Relaxed surfaces of SnAs3Ge2 (P-3m1)

Miller indices refer to the conventional cell with roughly a = 3.9 Å, c = 9.6 Å. A slab's termination, or an adsorbate's site, needn't be the most stable one. Unless it was free, the lattice is the bulk crystal's, which may come from another functional.

A (10-11) slab (15 As, 10 Ge and 5 Sn atoms), relaxed in r2SCAN+rVV10 with the first 12 atoms held:
30
Lattice="3.8671 0 0 1.9336 10.1118 0 0 0 28.5732" pbc="T T F"
As 3.867 2.283 11.903
As 1.934 5.51 11.852
As 3.867 9.168 11.953
Ge 3.867 0.108 13.506
Ge 1.934 3.349 13.46
Sn 3.867 6.784 13.483
As 3.867 4.401 15.012
As 1.934 1.174 15.063
As 1.934 8.058 15.113
Ge 3.867 2.24 16.62
Sn 1.934 5.675 16.643
Ge 3.867 9.11 16.666
Sn 3.87 9.414 6.946
Ge 1.937 5.831 7.099
Ge 3.87 2.558 7.244
As 3.871 7.047 8.296
As 1.938 3.742 8.49
As 3.87 0.441 8.596
Sn 1.933 7.829 10.317
Ge 3.864 4.349 10.422
Ge 1.932 1.108 10.459
As 1.934 3.293 17.949
As 3.867 0.042 17.955
As 3.867 6.916 17.979
Ge 1.935 3.277 20.394
Ge 1.935 10.109 20.423
Sn 3.869 6.735 20.569
As 1.935 1.095 21.503
As 3.868 4.292 21.561
As 1.935 8.025 21.738

A (01-12) slab (15 As, 10 Ge and 5 Sn atoms), relaxed in r2SCAN+rVV10:
30
Lattice="3.8671 0 0 0 11.6575 0 0 0 25.4189" pbc="T T F"
As 1.934 2.071 7.12
Sn 0 11.614 7.237
As 1.934 5.814 7.27
As 1.934 9.522 7.315
Ge 0 3.931 7.382
Ge 0 7.711 7.471
Sn 1.934 1.905 9.886
As 0 3.982 9.899
Ge 1.934 5.86 9.86
Ge 1.934 9.621 9.92
As 0 7.732 9.989
As 0 11.488 9.979
As 1.934 1.785 12.75
Sn 0 3.849 12.709
As 1.934 5.912 12.669
Ge 0 7.795 12.735
As 1.934 9.677 12.709
Ge 0 11.56 12.683
As 0 7.866 15.44
As 0 11.623 15.43
As 0 3.715 15.52
Sn 1.934 5.792 15.533
Ge 1.934 9.733 15.499
Ge 1.934 1.837 15.558
Ge 0 11.644 17.948
Ge 0 3.766 18.037
As 1.934 1.883 18.148
As 1.934 9.833 18.104
Sn 0 7.741 18.182
As 1.934 5.626 18.299

A (01-15) slab (42 As, 28 Ge and 14 Sn atoms), relaxed in r2SCAN+rVV10 with the first 30 atoms held:
84
Lattice="7.7343 0 0 -1.9336 19.2726 0 0 0 25.8858" pbc="T T F"
As 0 10.562 11.153
As 3.867 10.562 11.153
As 1.934 16.911 11.285
As 5.801 16.911 11.285
As 1.934 3.987 11.417
As 5.801 3.987 11.417
Sn 1.934 8.73 12.114
Sn 5.801 8.73 12.114
Ge 0 15.188 12.054
Ge 3.867 15.188 12.054
Ge 0 2.271 12.174
Ge 3.867 2.271 12.174
As 1.934 13.472 12.811
As 5.801 13.472 12.811
As 1.934 0.548 12.943
As 5.801 0.548 12.943
As 0 6.897 13.075
As 3.867 6.897 13.075
Ge 1.934 18.098 13.712
Ge 5.801 18.098 13.712
Ge 1.934 5.181 13.832
Ge 5.801 5.181 13.832
Sn 0 11.639 13.772
Sn 3.867 11.639 13.772
As 0 16.382 14.469
As 3.867 16.382 14.469
As 0 3.458 14.601
As 3.867 3.458 14.601
As 1.934 9.807 14.733
As 5.801 9.807 14.733
Sn 0.135 0.075 7.174
Ge 4.072 12.772 7.153
Ge 0.179 12.786 7.276
As -0.036 4.406 7.733
As 3.847 4.478 7.749
As -0.077 17.279 8.048
As 3.891 17.724 8.113
As 2.196 11.435 8.196
As 6.004 11.393 8.175
Sn 1.931 2.983 8.804
Sn 5.746 2.951 8.814
Ge -0.098 9.376 8.874
Ge 3.785 9.376 8.88
Ge 5.614 16.194 8.914
Ge 2.001 15.851 9.003
As 4.225 14.164 9.272
As 0.326 14.028 9.495
As 1.953 7.691 9.586
As 5.828 7.688 9.597
As -0.017 0.974 9.791
As 3.833 1.032 9.857
Sn -0.024 5.709 10.079
Sn 3.843 5.722 10.122
Ge 0.003 18.542 10.323
Ge 3.791 18.698 10.503
Ge 1.772 12.279 10.556
Ge 5.689 12.292 10.55
Ge 0.112 8.077 15.336
Ge 4.029 8.09 15.33
Ge 2.01 1.671 15.382
Ge 5.798 1.826 15.563
Sn 1.958 14.647 15.764
Sn 5.825 14.66 15.806
As 3.902 0.064 16.029
As 0.017 0.122 16.095
As -0.027 12.681 16.289
As 3.847 12.678 16.3
As 5.474 6.34 16.391
As 1.575 6.205 16.614
Ge 3.8 4.517 16.883
Ge 0.187 4.175 16.971
Ge 2.016 10.992 17.005
Ge 5.898 10.993 17.012
Sn 0.055 17.418 17.071
Sn 3.87 17.386 17.082
As 3.605 8.934 17.69
As -0.204 8.976 17.711
As 1.909 2.645 17.773
As 5.878 3.09 17.838
As 1.954 15.891 18.137
As 5.837 15.963 18.152
Ge 5.622 7.583 18.61
Sn 7.599 1.021 18.712
Ge 1.729 7.597 18.733

A (01-13) slab (15 As, 10 Ge and 5 Sn atoms), relaxed in r2SCAN+rVV10 with the first 11 atoms held:
30
Lattice="3.8671 0 0 -1.9336 13.8555 0 0 0 25.3162" pbc="T T F"
As 1.934 10.571 10.599
Ge 0 8.713 10.934
As 1.934 6.866 11.258
Sn 0 4.857 11.752
As 1.934 2.848 12.247
Ge 0 1.001 12.571
As 0 12.999 12.905
Ge 1.934 11.142 13.24
As 0 9.295 13.564
Sn 1.934 7.285 14.059
As 0 5.276 14.553
Sn 1.934 13.63 7.022
As -0.004 11.818 7.828
Ge 1.923 9.948 8.141
As 0.007 8.075 8.33
Ge 1.922 6.304 8.802
As 0 4.405 8.907
Sn 1.922 2.472 9.593
As -0.001 0.425 9.68
Ge -0.012 12.446 10.331
As -0.112 1.692 15.133
Ge 1.854 3.426 15.298
As 2.084 11.666 15.779
Ge 0.215 13.378 15.831
Sn 0.134 9.63 16.333
Ge 0.158 5.918 16.937
As 2.063 7.474 17.237
Ge 0.188 1.704 17.618
As 1.315 3.893 17.83
As 2.1 0.293 18.266

A (10-15) slab (42 As, 28 Ge and 14 Sn atoms), relaxed in r2SCAN+rVV10 with the first 30 atoms held:
84
Lattice="3.8671 0 0 0 38.5452 0 0 0 25.8858" pbc="T T F"
As 0 1.921 10.876
As 1.934 21.194 10.876
Sn 0 4.723 11.285
Sn 1.934 23.996 11.285
As 0 7.526 11.693
As 1.934 26.798 11.693
Ge 0 10.212 11.897
Ge 1.934 29.484 11.897
As 0 12.905 12.114
As 1.934 32.177 12.114
Ge 0 15.598 12.331
Ge 1.934 34.87 12.331
As 0 18.284 12.534
As 1.934 37.556 12.534
Sn 1.934 1.814 12.943
Sn 0 21.086 12.943
As 1.934 4.616 13.351
As 0 23.889 13.351
Ge 1.934 7.302 13.555
Ge 0 26.574 13.555
As 1.934 9.995 13.772
As 0 29.268 13.772
Ge 1.934 12.688 13.988
Ge 0 31.961 13.988
As 1.934 15.374 14.192
As 0 34.646 14.192
Sn 1.934 18.176 14.601
Sn 0 37.449 14.601
As 0 1.706 15.009
As 1.934 20.979 15.009
As 0 3.343 6.013
Ge 1.934 24.382 7.116
As 0 7.746 7.342
Ge 1.934 2.637 7.423
Ge 0 5.301 7.574
As 1.934 26.911 7.704
As 1.934 0.211 7.761
Sn 1.934 29.914 7.833
Sn 0 10.775 7.89
As 0 19.223 8.217
Ge 0 16.019 8.508
Ge 1.934 35.464 8.54
As 0 13.485 8.622
As 0 23.895 8.738
As 1.934 32.942 8.674
As 1.934 4.652 9.045
Sn 1.934 7.638 9.277
Ge 0 21.477 9.264
Ge 0 38.538 9.323
Sn 0 26.947 9.542
Ge 1.934 18.764 9.795
As 0 29.754 9.809
As 1.934 10.41 9.87
As 0 36.108 10.03
Ge 1.934 12.939 10.158
As 1.934 16.262 10.154
Ge 0 32.279 10.165
Ge 0 9.893 15.72
As 1.934 25.91 15.732
Ge 1.934 29.233 15.728
As 0 6.064 15.856
As 1.934 31.763 16.016
As 0 12.419 16.076
Ge 1.934 23.408 16.091
Sn 0 15.225 16.344
Ge 0 3.634 16.563
Ge 0 20.696 16.622
Sn 1.934 34.534 16.608
As 1.934 37.52 16.841
As 0 18.277 17.148
As 1.934 9.23 17.212
Ge 1.934 6.708 17.346
As 0 28.687 17.264
Ge 0 26.153 17.378
As 0 22.949 17.669
Sn 0 31.397 17.996
As 1.934 3.416 18.124
Sn 1.934 12.259 18.052
As 1.934 15.261 18.182
Ge 0 36.871 18.312
Ge 1.934 0.99 18.463
As 0 34.426 18.543
Ge 1.934 17.79 18.769
As 0 0.284 19.873

A (01-13) slab (30 As, 20 Ge and 10 Sn atoms), relaxed in r2SCAN+rVV10 with the first 22 atoms held:
60
Lattice="3.8671 0 0 0 27.7111 0 0 0 25.8109" pbc="T T F"
As 0 11.846 11.094
As 1.934 25.702 11.094
Ge 1.934 9.999 11.418
Ge 0 23.855 11.418
As 0 8.142 11.752
As 1.934 21.998 11.752
Ge 1.934 6.285 12.087
Ge 0 20.14 12.087
As 0 4.438 12.411
As 1.934 18.293 12.411
Sn 1.934 2.428 12.905
Sn 0 16.284 12.905
As 0 0.419 13.4
As 1.934 14.275 13.4
Ge 0 12.428 13.724
Ge 1.934 26.283 13.724
As 1.934 10.571 14.059
As 0 24.426 14.059
Ge 0 8.713 14.393
Ge 1.934 22.569 14.393
As 1.934 6.866 14.717
As 0 20.722 14.717
As 0 3.221 7.165
Ge 0 15.189 7.548
As 1.934 13.506 7.627
Ge 1.934 1.694 7.67
As 0 27.185 7.823
Sn 0 11.358 8.366
Sn 1.934 25.326 8.398
As 1.934 9.36 8.826
As 0 23.257 8.847
Ge 0 7.651 9.258
Ge 1.934 21.481 9.298
As 0 19.608 9.374
Ge 0 3.933 9.585
As 1.934 5.693 9.551
As 0 15.963 10.017
Ge 1.934 17.841 9.961
As 1.934 1.977 10.162
Sn 1.934 13.832 10.375
Sn 0 0.039 10.55
Sn 0 4.818 15.261
Sn 1.934 18.736 15.436
As 1.934 2.88 15.649
Ge 1.934 14.727 15.85
As 0 16.605 15.794
Ge 0 0.924 16.226
As 1.934 26.875 16.26
As 0 12.96 16.437
Ge 1.934 11.087 16.513
Ge 0 24.918 16.552
As 0 9.311 16.964
As 1.934 23.208 16.985
Sn 1.934 7.242 17.412
Sn 0 21.21 17.444
As 0 5.383 17.988
Ge 1.934 3.163 18.141
As 1.934 19.062 18.184
Ge 0 17.379 18.263
As 0 1.636 18.646

A (0001) slab (12 As, 8 Ge and 4 Sn atoms), relaxed in r2SCAN+rVV10:
24
Lattice="3.8671 0 0 0 6.6981 0 0 0 33.3622" pbc="T T F"
Sn 0 6.585 7.184
As 1.934 5.352 8.762
As 0 1.902 9.042
Ge 1.934 0.705 10.196
Ge 0 4.137 10.257
As 1.934 3.389 11.993
As 0 6.665 12.052
Ge 0 2.13 13.357
Ge 1.934 5.461 13.384
As 1.934 1.216 14.97
As 0 4.538 15.037
Sn 0 0.016 16.674
Sn 1.934 3.333 16.688
As 1.934 5.509 18.325
As 0 2.133 18.393
Ge 1.934 1.219 20.005
Ge 0 4.586 19.978
As 1.934 3.382 21.31
As 0 6.658 21.369
Ge 1.934 5.91 23.105
Ge 0 2.644 23.166
As 1.934 1.447 24.32
As 0 4.695 24.6
Sn 1.934 3.463 26.178

A (01-14) slab (18 As, 12 Ge and 6 Sn atoms), relaxed in r2SCAN+rVV10 with the first 14 atoms held:
36
Lattice="3.8671 0 0 0 16.4465 0 0 0 25.5373" pbc="T T F"
As 0 0.808 10.626
As 1.934 7.376 11.026
Ge 1.934 15.471 11.206
Sn 0 5.456 11.797
As 0 13.679 11.797
Ge 1.934 11.887 12.389
As 1.934 3.536 12.569
As 0 10.104 12.969
Ge 0 1.752 13.148
Sn 1.934 8.184 13.74
As 1.934 16.407 13.74
Ge 0 14.615 14.332
As 0 6.264 14.512
As 1.934 12.832 14.911
As 1.934 1.616 7.055
Ge 1.934 9.972 7.338
Sn 0 0.019 7.96
As 0 8.482 8.129
Ge 1.934 6.431 8.644
As 1.934 14.45 8.686
As 0 4.667 9.179
Sn 1.934 2.657 9.519
Ge 0 12.824 9.453
As 1.934 11.001 9.668
Ge 0 9.143 10.589
Ge 1.934 4.497 14.948
As 0 2.638 15.869
Sn 0 10.982 16.019
Ge 1.934 0.815 16.084
As 1.934 8.972 16.359
Ge 0 7.209 16.893
As 0 15.636 16.852
As 1.934 5.157 17.408
Sn 1.934 13.62 17.577
Ge 0 3.668 18.199
As 0 12.023 18.482

A (01-15) slab (21 As, 14 Ge and 7 Sn atoms), relaxed in r2SCAN+rVV10 with the first 15 atoms held:
42
Lattice="3.8671 0 0 -1.9336 19.2726 0 0 0 25.7537" pbc="T T F"
Ge 1.934 6.458 11.225
Sn 0 0 11.285
Ge 0 12.814 11.345
As 0 4.742 11.982
As 1.934 11.091 12.114
As 0 17.44 12.246
Sn 1.934 2.91 12.943
Ge 0 9.368 12.883
Ge 1.934 15.724 13.003
As 1.934 7.652 13.64
As 0 14.001 13.772
As 0 1.077 13.904
Ge 1.934 12.278 14.541
Sn 0 5.82 14.601
Ge 0 18.634 14.661
As 3.495 2.241 7.17
As 1.972 8.926 7.27
Sn 1.948 13.242 7.764
Ge 0.07 7.555 8.082
Ge 1.537 1.033 8.165
As -1.519 18.157 8.516
As 1.557 5.303 8.867
As -0.001 11.746 9.041
Ge 3.46 3.735 9.216
Ge 2.087 9.917 9.572
Sn 0.04 16.455 9.752
As 1.952 14.623 10.142
As 2.048 1.839 10.483
As -0.063 8.146 10.562
As 2.023 16.947 15.249
As -0.053 10.653 15.53
As 1.759 3.676 16.037
Ge -0.168 2.085 16.165
Sn 1.906 8.755 16.191
Ge -0.246 15.089 16.36
As 1.798 13.383 16.849
As -0.115 6.556 17.19
As 2.442 0.402 17.379
Ge 1.699 17.589 17.657
Sn -0.114 11.745 18.039
Ge 1.818 5.154 18.113
As -0.213 16.331 18.579

A (10-15) slab (21 As, 14 Ge and 7 Sn atoms), relaxed in r2SCAN+rVV10 with the first 15 atoms held:
42
Lattice="3.8671 0 0 1.9336 19.2726 0 0 0 25.4773" pbc="T T F"
As 1.934 16.255 10.864
Ge 1.934 18.941 11.068
As 3.867 2.362 11.285
Ge 3.867 5.055 11.502
As 3.867 7.741 11.705
Sn 3.867 10.543 12.114
As 3.867 13.345 12.522
Ge 3.867 16.031 12.726
As 3.867 18.724 12.943
Ge 1.934 2.145 13.159
As 1.934 4.831 13.363
Sn 1.934 7.633 13.772
As 1.934 10.436 14.18
Ge 1.934 13.122 14.384
As 1.934 15.815 14.601
Sn 0.159 0.081 6.862
As 0.505 2.757 7.495
Ge 3.971 5.411 7.71
As 4.407 8.173 7.908
As 4.107 13.856 8.147
Ge 3.957 10.761 8.172
As 4.02 19.083 8.778
Sn 3.892 16.401 8.983
Ge 2.478 2.703 9.098
As 2.017 5.273 9.43
Ge 2.506 7.905 9.499
As 2.008 10.754 9.852
Sn 2.171 13.501 10.011
Ge 5.329 18.248 15.235
As 3.738 1.784 15.286
Sn 4.064 4.5 15.546
As 3.559 7.811 16.175
As 3.599 12.903 16.343
Ge 3.393 10.296 16.769
As 3.429 18.12 16.852
Ge 3.335 15.575 17.085
Sn 1.812 1.735 17.257
As 2.134 4.739 17.365
Ge 1.677 7.217 17.721
Ge 1.662 12.865 17.914
As 1.478 10.42 18.414
As 5.303 15.199 18.682

A (10-15) slab (33 As, 22 Ge and 11 Sn atoms), relaxed in r2SCAN+rVV10 with the first 15 atoms held:
66
Lattice="3.8671 0 0 1.9336 19.2726 0 0 0 32.1092" pbc="T T F"
As 1.934 10.436 14.18
Ge 1.934 13.122 14.384
As 1.934 15.815 14.601
Ge 1.934 18.508 14.817
As 3.867 1.921 15.021
Sn 3.867 4.723 15.43
As 3.867 7.526 15.838
Ge 3.867 10.212 16.042
As 3.867 12.905 16.259
Ge 3.867 15.598 16.475
As 3.867 18.284 16.679
Sn 1.934 1.814 17.088
As 1.934 4.616 17.496
Ge 1.934 7.302 17.7
As 1.934 9.995 17.917
Sn 0.405 0.013 6.849
As 0.843 2.73 7.329
Ge 4.284 5.363 7.605
As 4.617 8.252 7.896
As 4.202 13.855 8.181
Ge 4.036 10.746 8.294
As 4.287 19.118 8.763
Ge 2.825 2.615 8.922
Sn 4.04 16.428 8.968
As 2.365 5.22 9.294
Ge 2.724 7.782 9.418
As 2.065 10.846 9.981
Sn 2.285 13.542 10.03
As 2.095 16.332 10.834
Ge 1.904 18.931 11.134
As 3.945 2.326 11.275
Ge 3.783 5.032 11.604
As 3.914 7.742 11.717
Sn 3.943 10.551 12.129
As 3.79 13.374 12.545
Ge 3.861 15.969 12.847
As 3.9 18.766 12.822
Ge 2.086 2.127 13.019
As 1.886 4.827 13.299
Sn 2.067 7.643 13.686
Ge 2.074 12.709 18.16
As 1.962 15.361 18.359
Sn 2.063 18.145 18.921
As 3.933 1.731 19.112
Ge 4.05 4.368 19.49
As 3.72 7.078 19.501
Ge 3.974 9.75 19.779
As 3.878 12.447 19.967
Sn 3.877 15.278 20.452
Ge 1.958 1.42 20.798
As 4.025 18.082 20.784
As 2.047 4.106 21.176
Ge 2.449 6.6 21.708
As 1.917 9.503 21.869
Sn 2.323 12.157 22.191
As 0.314 1.033 22.91
As 2.17 15.721 22.958
As 4.35 6.582 23.301
Ge 0.56 4.077 23.578
Sn 3.895 9.351 23.869
As 4.274 12.528 23.949
Ge 2.306 17.998 23.931
Ge 2.249 1.366 24.456
Ge 4.099 15.006 24.45
As 2.459 3.694 25.175
As 4.238 18.35 25.481
